Relaxed structures: Im-3m Cr(100) on F-43m ZnSe(100)

4 cells of Cr(100) on 2 of ZnSe(100), with [001] along [001]; the film is strained by −4.3% and −4.3% in the plane and +4.8% along its normal. The learned potential PET-MAD placed the film on the substrate, for up to three pairs of terminations. DFT then relaxed up to 6 Å on each side of the interface, with the rest of the substrate held and the rest of the film rigid, and the same atoms of each slab alone.

The interface (Cr32Se14Zn14), relaxed in r2SCAN+rVV10:
60
Lattice="3.9914 3.9914 0 -3.9914 3.9914 0 0 0 43.2" pbc="T T F"
Zn 1.99 2.002 6.687
Se -0.246 1.996 6.81
Se 0.238 5.988 6.806
Zn -0.005 3.993 8.273
Zn 3.988 3.991 8.273
Se -2 4.002 9.702
Se 1.991 3.98 9.701
Zn -1.996 1.996 11.113
Zn 1.996 1.996 11.113
Se 0 1.996 12.525
Se 0 5.987 12.525
Zn 0 0 13.936
Zn 0 3.991 13.936
Se -1.996 3.991 15.347
Se 1.996 3.991 15.347
Zn -1.996 1.996 16.758
Zn 1.996 1.996 16.758
Se 0 1.996 18.169
Se 0 5.987 18.169
Zn -3.98 3.991 19.577
Zn -0.012 3.991 19.577
Se -1.996 3.988 21.026
Se 1.996 3.996 20.967
Zn -1.996 2 22.438
Zn -1.996 5.985 22.42
Se 0.008 2.003 23.997
Se -0.009 5.994 23.997
Zn 1.995 3.992 24.308
Cr -3.95 3.992 25.936
Cr -0.042 3.991 25.936
Cr -1.996 2.017 25.995
Cr -1.995 5.965 25.999
Cr -0.001 1.996 27.53
Cr -1.996 3.992 27.518
Cr 1.995 3.992 27.466
Cr 0 5.987 27.53
Cr 1.995 1.999 29.011
Cr 0 3.992 29.007
Cr 3.99 3.992 29.007
Cr 1.995 5.985 29.011
Cr 0 1.996 30.51
Cr -1.996 3.992 30.504
Cr 1.995 3.992 30.499
Cr 0 5.987 30.51
Cr -0.001 0 31.987
Cr -1.996 1.996 31.987
Cr 1.995 1.996 31.987
Cr 0 3.992 31.987
Cr 0 1.996 33.533
Cr -1.996 3.992 33.533
Cr 1.995 3.992 33.533
Cr 0 5.987 33.533
Cr -0.001 0 35.079
Cr -1.996 1.996 35.079
Cr 1.995 1.996 35.079
Cr 0 3.992 35.079
Cr 0 1.996 36.625
Cr -1.996 3.992 36.625
Cr 1.995 3.992 36.625
Cr 0 5.987 36.625

The strained slab of Im-3m Cr(100) alone (Cr32), relaxed in r2SCAN+rVV10:
32
Lattice="3.9914 3.9914 0 -3.9914 3.9914 0 0 0 24" pbc="T T F"
Cr 1.995 1.995 6.72
Cr -0.001 3.991 6.72
Cr 3.991 3.991 6.72
Cr 1.995 5.987 6.72
Cr -0.001 1.995 8.24
Cr -1.996 3.991 8.24
Cr 1.995 3.991 8.24
Cr -0.001 5.987 8.24
Cr 1.995 1.995 9.766
Cr -0.001 3.991 9.766
Cr 3.991 3.991 9.766
Cr 1.995 5.987 9.766
Cr -0.001 1.995 11.27
Cr -1.996 3.991 11.27
Cr 1.995 3.991 11.27
Cr -0.001 5.987 11.27
Cr 1.995 1.995 12.773
Cr -0.001 3.991 12.773
Cr 3.991 3.991 12.773
Cr 1.995 5.987 12.773
Cr -0.001 1.995 14.319
Cr -1.996 3.991 14.319
Cr 1.995 3.991 14.319
Cr -0.001 5.987 14.319
Cr 1.995 1.995 15.865
Cr -0.001 3.991 15.865
Cr 3.991 3.991 15.865
Cr 1.995 5.987 15.865
Cr -0.001 1.995 17.411
Cr -1.996 3.991 17.411
Cr 1.995 3.991 17.411
Cr -0.001 5.987 17.411

The interface (Cr32Se14Zn14), relaxed in r2SCAN+rVV10:
60
Lattice="3.9914 3.9914 0 -3.9914 3.9914 0 0 0 44.8" pbc="T T F"
Se -0.01 1.993 6.525
Zn 0 3.499 8.248
Zn -0.003 0.492 8.251
Se -1.997 3.993 9.568
Se 1.991 3.994 9.571
Zn -1.974 5.989 10.998
Zn 1.976 5.99 11
Se 0 1.996 12.405
Se 0 5.987 12.405
Zn 0 0 13.816
Zn 0 3.991 13.816
Se -1.996 3.991 15.227
Se 1.996 3.991 15.227
Zn -1.996 1.996 16.638
Zn 1.996 1.996 16.638
Se 0 1.996 18.05
Se 0 5.987 18.05
Zn 0 0 19.461
Zn 0 3.991 19.461
Se -1.996 3.926 20.84
Se 1.996 3.976 20.894
Zn -1.995 5.898 22.22
Zn -1.996 1.997 22.332
Se 0.061 1.975 23.697
Se -0.06 5.966 23.699
Zn 0.588 4.046 25.153
Zn 3.407 4.048 25.151
Se -1.994 2.96 26.133
Cr 2 4.808 27.401
Cr 0.048 2.921 27.527
Cr -2.007 4.958 27.543
Cr -0.053 6.898 27.521
Cr -0.009 0.906 29.015
Cr -1.998 2.895 28.965
Cr 0.005 4.897 29.016
Cr 1.994 2.91 29.058
Cr -0.004 2.897 30.512
Cr -1.998 4.891 30.509
Cr 1.995 4.896 30.502
Cr 0 6.886 30.511
Cr -0.001 0.897 32.004
Cr -1.997 2.893 31.991
Cr 1.994 2.893 32.01
Cr -0.002 4.888 32.004
Cr -0.001 2.889 33.482
Cr -1.997 4.885 33.482
Cr 1.994 4.885 33.482
Cr -0.001 6.881 33.482
Cr -0.001 0.894 35.028
Cr -1.997 2.889 35.028
Cr 1.994 2.889 35.028
Cr -0.001 4.885 35.028
Cr -0.001 2.889 36.574
Cr -1.997 4.885 36.574
Cr 1.994 4.885 36.574
Cr -0.001 6.881 36.574
Cr -0.001 0.894 38.12
Cr -1.997 2.889 38.12
Cr 1.994 2.889 38.12
Cr -0.001 4.885 38.12
